Relaxed structures: P63/mmc TaS2(0001) on Im-3m W(111)

7 cells of TaS2(0001) on 4 of W(111), with [41-50] along [10-1]; the film is strained by +1.7% and +1.7% in the plane and −1.4% along its normal. The learned potential PET-MAD placed the film on the substrate, for up to three pairs of terminations. DFT then relaxed up to 6 Å on each side of the interface, with the rest of the substrate held and the rest of the film rigid, and the same atoms of each slab alone.

The interface (28 S, 14 Ta and 52 W atoms), relaxed in r2SCAN+rVV10:
94
Lattice="8.9346 0 0 -4.4673 7.7376 0 0 0 34.56" pbc="T T F"
W -2.229 3.865 6.515
W 2.238 3.865 6.515
W -4.463 7.734 6.515
W 0.005 7.734 6.515
W 2.24 1.286 7.245
W 6.708 1.286 7.245
W 0.007 5.154 7.245
W 4.474 5.154 7.245
W 0.004 2.573 8.033
W 4.471 2.573 8.033
W -2.229 6.442 8.033
W 2.238 6.442 8.033
W -2.23 3.867 9.002
W 2.238 3.867 9.002
W -4.463 7.735 9.002
W 0.004 7.735 9.002
W 2.237 1.288 9.918
W 6.704 1.288 9.918
W 0.003 5.157 9.918
W 4.47 5.157 9.918
W 0.002 2.579 10.828
W 4.469 2.579 10.828
W -2.232 6.447 10.828
W 2.235 6.447 10.828
W 0 0 11.751
W 4.467 0 11.751
W -2.234 3.869 11.751
W 2.234 3.869 11.751
W 2.243 1.289 12.685
W 6.711 1.285 12.688
W 0.011 5.157 12.679
W 4.468 5.157 12.683
W 0.012 2.571 13.566
W 4.476 2.571 13.578
W 2.248 6.448 13.584
W -2.229 6.452 13.556
W -2.209 3.873 14.448
W 2.227 3.875 14.495
W -4.449 7.729 14.519
W 0.014 7.721 14.481
W 2.259 1.289 15.402
W 6.728 1.283 15.414
W 4.486 5.137 15.399
W 0.016 5.156 15.403
W 4.484 2.571 16.249
W 0.039 2.532 16.296
W -2.24 6.43 16.284
W 2.272 6.484 16.31
W -2.181 3.835 17.008
W 4.466 0.025 17.075
W 2.211 3.911 17.081
W -4.379 7.683 17.189
S -2.169 7.107 18.748
S -0.296 1.854 18.811
S 3.39 6.122 18.828
S 3.013 2.79 19.04
S 0.449 4.986 18.959
S 5.511 0.615 19.093
S 5.955 3.88 19.154
Ta -4.122 7.618 20.365
Ta 3.529 0.897 20.501
Ta 1.046 3.163 20.521
Ta -1.52 5.331 20.497
Ta 6.792 2.048 20.581
Ta 4.127 4.325 20.612
Ta 1.613 6.484 20.576
S -2.255 7.171 21.922
S -0.214 1.658 21.984
S 3.565 6.219 22.006
S 5.436 0.602 22.076
S 2.925 2.741 22.064
S 6.094 3.909 22.075
S 0.348 4.972 22.063
S 7.375 0.205 24.991
S 1.631 1.31 24.991
S 4.822 2.415 24.991
S -0.922 3.521 24.991
S 2.269 4.626 24.991
S 5.46 5.731 24.991
S -0.283 6.837 24.991
Ta 3.546 0.94 26.518
Ta 6.737 2.046 26.518
Ta 0.993 3.151 26.518
Ta 4.184 4.256 26.518
Ta -1.56 5.362 26.518
Ta 1.631 6.467 26.518
Ta -4.112 7.572 26.518
S 7.377 0.2 28.061
S 1.633 1.305 28.061
S 4.824 2.411 28.061
S -0.92 3.516 28.061
S 2.271 4.621 28.061
S 5.462 5.727 28.061
S -0.282 6.832 28.061

The strained slab of P63/mmc TaS2(0001) alone (28 S and 14 Ta atoms), relaxed in r2SCAN+rVV10:
42
Lattice="8.9346 0 0 -4.4673 7.7376 0 0 0 22.4" pbc="T T F"
S 5.666 0.546 6.641
S -0.078 1.651 6.642
S 3.112 2.758 6.641
S 6.303 3.862 6.64
S 0.56 4.969 6.641
S 3.751 6.073 6.641
S -1.991 7.18 6.642
Ta 3.74 0.926 8.182
Ta 6.928 2.029 8.182
Ta 1.184 3.135 8.182
Ta 4.378 4.239 8.182
Ta -1.37 5.342 8.182
Ta 1.825 6.451 8.182
Ta -3.921 7.552 8.182
S 5.663 0.547 9.715
S -0.08 1.652 9.714
S 3.11 2.759 9.714
S 6.301 3.863 9.716
S 0.558 4.971 9.714
S 3.748 6.074 9.715
S -1.994 7.181 9.713
S 7.55 0.193 12.686
S 1.806 1.299 12.686
S 4.997 2.404 12.686
S -0.746 3.51 12.686
S 2.445 4.615 12.686
S -3.299 5.72 12.686
S -0.108 6.826 12.686
Ta 3.721 0.929 14.213
Ta 6.912 2.034 14.213
Ta 1.169 3.14 14.213
Ta 4.359 4.245 14.213
Ta -1.384 5.35 14.213
Ta 1.807 6.456 14.213
Ta -3.937 7.561 14.213
S 7.552 0.189 15.756
S 1.808 1.294 15.756
S 4.999 2.4 15.756
S -0.744 3.505 15.756
S 2.447 4.61 15.756
S -3.297 5.716 15.756
S -0.106 6.821 15.756
